Relaxed crystal structures

HfGa4C4 (P-3m1), relaxed in r2SCAN:
{"group": "P-3m1", "cell": {"a": 3.348, "c": 22.776}, "sites": [["Hf", "2d", "1/3", "2/3", 0.0584], ["Ga", "2c", 0, 0, 0.1578], ["Ga", "2c", 0, 0, 0.3525], ["Ga", "2d", "1/3", "2/3", 0.545], ["Ga", "2d", "1/3", "2/3", 0.7408], ["C", "1a", 0, 0, 0], ["C", "1b", 0, 0, 0.5], ["C", "2c", 0, 0, 0.2457], ["C", "2d", "1/3", "2/3", 0.6319], ["C", "2d", "1/3", "2/3", 0.8824]]}

HfIn4C4 (P-3m1), relaxed in r2SCAN:
{"group": "P-3m1", "cell": {"a": 3.622, "c": 24.997}, "sites": [["Hf", "2d", "1/3", "2/3", 0.0516], ["In", "2c", 0, 0, 0.1466], ["In", "2c", 0, 0, 0.3479], ["In", "2d", "1/3", "2/3", 0.5471], ["In", "2d", "1/3", "2/3", 0.7494], ["C", "1a", 0, 0, 0], ["C", "1b", 0, 0, 0.5], ["C", "2c", 0, 0, 0.2354], ["C", "2d", "1/3", "2/3", 0.6354], ["C", "2d", "1/3", "2/3", 0.8988]]}

In4C3 (R-3m), relaxed in r2SCAN:
{"group": "R-3m", "cell": {"a": 3.746, "c": 29.311}, "sites": [["In", "6c", 0, 0, 0.294], ["In", "6c", 0, 0, 0.1265], ["C", "3a", 0, 0, 0], ["C", "6c", 0, 0, 0.2185]]}

HfIn4C4 (P-3m1), relaxed in PBEsol:
{"group": "P-3m1", "cell": {"a": 3.604, "c": 24.787}, "sites": [["Hf", "2d", "1/3", "2/3", 0.0512], ["In", "2c", 0, 0, 0.1457], ["In", "2c", 0, 0, 0.3469], ["In", "2d", "1/3", "2/3", 0.5474], ["In", "2d", "1/3", "2/3", 0.7499], ["C", "1a", 0, 0, 0], ["C", "1b", 0, 0, 0.5], ["C", "2c", 0, 0, 0.2352], ["C", "2d", "1/3", "2/3", 0.6359], ["C", "2d", "1/3", "2/3", 0.899]]}

ZrGa4C4 (P-3m1), relaxed in r2SCAN:
{"group": "P-3m1", "cell": {"a": 3.361, "c": 22.821}, "sites": [["Zr", "2d", "1/3", "2/3", 0.0593], ["Ga", "2c", 0, 0, 0.1588], ["Ga", "2c", 0, 0, 0.3528], ["Ga", "2d", "1/3", "2/3", 0.5449], ["Ga", "2d", "1/3", "2/3", 0.7401], ["C", "1a", 0, 0, 0], ["C", "1b", 0, 0, 0.5], ["C", "2c", 0, 0, 0.2468], ["C", "2d", "1/3", "2/3", 0.6316], ["C", "2d", "1/3", "2/3", 0.8803]]}

Hf2In4C5 (R-3m), relaxed in r2SCAN:
{"group": "R-3m", "cell": {"a": 3.552, "c": 45.611}, "sites": [["Hf", "6c", 0, 0, 0.3619], ["In", "6c", 0, 0, 0.0814], ["In", "6c", 0, 0, 0.1938], ["C", "3a", 0, 0, 0], ["C", "6c", 0, 0, 0.1298], ["C", "6c", 0, 0, 0.2773]]}
